Relaxed surfaces of NiPt3O6 (Cmmm)

Miller indices refer to the conventional cell with roughly a = 7.2 Å, b = 9.9 Å, c = 3.2 Å. A slab's termination, or an adsorbate's site, needn't be the most stable one. Unless it was free, the lattice is the bulk crystal's, which may come from another functional.

A (021) slab with H2O added as an adsorbate (2 H, 4 Ni, 25 O and 12 Pt atoms), relaxed in r2SCAN with the first 23 atoms held:
43
Lattice="6.8644 0 0 -3.1484 6.0998 0 0 0 23.5522" pbc="T T F"
O -1.268 3.221 5.773
O 0.272 5.75 5.773
O -2.705 5.829 6.13
Pt 0.385 3.947 6.439
Pt 2.124 0.77 6.572
Pt 4.006 3.86 6.572
Ni 5.674 0.725 6.73
O 3.844 1.84 7.106
O 0.579 2.089 7.197
O 2.126 4.627 7.197
O 2.005 0.582 8.594
O 4.119 4.051 8.594
O 5.766 0.669 8.711
Ni 3.992 1.75 9.186
Pt 0.547 1.781 9.2
Pt -1.044 4.818 9.191
Pt 2.385 4.797 9.2
O 2.197 2.843 9.747
O -0.917 2.98 9.858
O 0.647 5.548 9.858
O 0.523 1.442 11.194
O 2.674 4.974 11.194
O 4.273 1.579 11.304
Pt 0.933 5.727 11.842
Pt -0.93 2.644 11.862
Ni 2.508 2.635 11.873
Pt -2.499 5.707 11.863
O 2.345 0.377 12.425
O 0.73 3.749 12.356
O 4.47 3.857 12.551
O 1.222 5.981 13.813
O -0.87 2.306 13.868
O 2.698 2.487 13.988
Ni 0.903 3.614 14.331
Pt 4.436 3.537 14.51
Pt 6.125 0.421 14.572
Pt 2.537 0.494 14.552
O -0.733 4.609 14.995
O 2.986 4.703 15.233
O 0.888 1.038 15.36
O 4.448 3.243 16.595
H 3.731 3.922 16.69
H -1.589 3.727 16.78

A (021) slab with H2O added as an adsorbate (2 H, 4 Ni, 25 O and 12 Pt atoms), relaxed in r2SCAN with the first 23 atoms held:
43
Lattice="6.8644 0 0 -3.1484 6.0998 0 0 0 23.5522" pbc="T T F"
O -1.268 3.221 5.773
O 0.272 5.75 5.773
O -2.705 5.829 6.13
Pt 0.385 3.947 6.439
Pt 2.124 0.77 6.572
Pt 4.006 3.86 6.572
Ni 5.674 0.725 6.73
O 3.844 1.84 7.106
O 0.579 2.089 7.197
O 2.126 4.627 7.197
O 2.005 0.582 8.594
O 4.119 4.051 8.594
O 5.766 0.669 8.711
Ni 3.992 1.75 9.186
Pt 0.547 1.781 9.2
Pt -1.044 4.818 9.191
Pt 2.385 4.797 9.2
O 2.197 2.843 9.747
O -0.917 2.98 9.858
O 0.647 5.548 9.858
O 0.523 1.442 11.194
O 2.674 4.974 11.194
O 4.273 1.579 11.304
Pt -0.951 2.641 11.848
Pt -2.497 5.695 11.842
Ni 2.512 2.668 11.891
Pt 0.942 5.71 11.856
O 0.701 3.739 12.383
O 4.44 3.833 12.407
O 2.348 0.351 12.468
O -1.066 2.266 13.832
O 1.216 5.838 13.87
O 2.693 2.536 13.972
Ni 0.818 3.696 14.393
Pt 2.49 0.511 14.468
Pt 4.382 3.601 14.545
Pt 6.096 0.452 14.607
O -0.855 4.682 14.936
O 0.884 1.164 15.264
O 3.204 4.842 15.405
O 1.171 3.58 16.384
H 2.062 3.992 16.39
H 1.278 2.619 16.479

A (021) slab (4 Ni, 24 O and 12 Pt atoms), relaxed in r2SCAN with the first 23 atoms held:
40
Lattice="6.8644 0 0 -3.1484 6.0998 0 0 0 23.5522" pbc="T T F"
O -1.268 3.221 5.773
O 0.272 5.75 5.773
O -2.705 5.829 6.13
Pt 0.385 3.947 6.439
Pt 2.124 0.77 6.572
Pt 4.006 3.86 6.572
Ni 5.674 0.725 6.73
O 3.844 1.84 7.106
O 0.579 2.089 7.197
O 2.126 4.627 7.197
O 2.005 0.582 8.594
O 4.119 4.051 8.594
O 5.766 0.669 8.711
Ni 3.992 1.75 9.186
Pt 0.547 1.781 9.2
Pt -1.044 4.818 9.191
Pt 2.385 4.797 9.2
O 2.197 2.843 9.747
O -0.917 2.98 9.858
O 0.647 5.548 9.858
O 0.523 1.442 11.194
O 2.674 4.974 11.194
O 4.273 1.579 11.304
Pt 0.935 5.729 11.85
Pt -0.938 2.642 11.853
Ni 2.481 2.666 11.869
Pt -2.495 5.708 11.858
O 0.707 3.755 12.341
O 2.352 0.382 12.442
O 4.473 3.847 12.468
O -0.957 2.34 13.857
O 1.204 5.917 13.853
O 2.639 2.587 13.954
Ni 0.812 3.713 14.321
Pt 2.484 0.568 14.506
Pt 4.361 3.658 14.474
Pt 6.1 0.48 14.613
O -0.824 4.694 14.932
O 0.875 1.192 15.293
O 3.063 4.776 15.276

A (021) slab with H2O added as an adsorbate (2 H, 4 Ni, 25 O and 12 Pt atoms), relaxed in HSE06+D4 with the first 23 atoms held:
43
Lattice="6.8644 0 0 -3.1484 6.0998 0 0 0 23.5522" pbc="T T F"
O -1.268 3.221 5.773
O 0.272 5.75 5.773
O -2.705 5.829 6.13
Pt 0.385 3.947 6.439
Pt 2.124 0.77 6.572
Pt 4.006 3.86 6.572
Ni 5.674 0.725 6.73
O 3.844 1.84 7.106
O 0.579 2.089 7.197
O 2.126 4.627 7.197
O 2.005 0.582 8.594
O 4.119 4.051 8.594
O 5.766 0.669 8.711
Ni 3.992 1.75 9.186
Pt 0.547 1.781 9.2
Pt -1.044 4.818 9.191
Pt 2.385 4.797 9.2
O 2.197 2.843 9.747
O -0.917 2.98 9.858
O 0.647 5.548 9.858
O 0.523 1.442 11.194
O 2.674 4.974 11.194
O 4.273 1.579 11.304
Pt -0.934 2.642 11.839
Pt 0.936 5.733 11.822
Ni 2.505 2.635 11.855
Pt -2.5 5.709 11.853
O 0.697 3.767 12.317
O 2.357 0.364 12.396
O 4.493 3.855 12.524
O -0.907 2.309 13.826
O 1.227 5.986 13.787
O 2.736 2.491 13.973
Ni 0.912 3.649 14.286
Pt 2.559 0.505 14.532
Pt 4.443 3.543 14.462
Pt 6.121 0.439 14.551
O -0.752 4.618 14.948
O 3.017 4.712 15.182
O 0.878 1.052 15.293
O 4.447 3.266 16.515
H 3.726 3.948 16.588
H -1.593 3.752 16.698
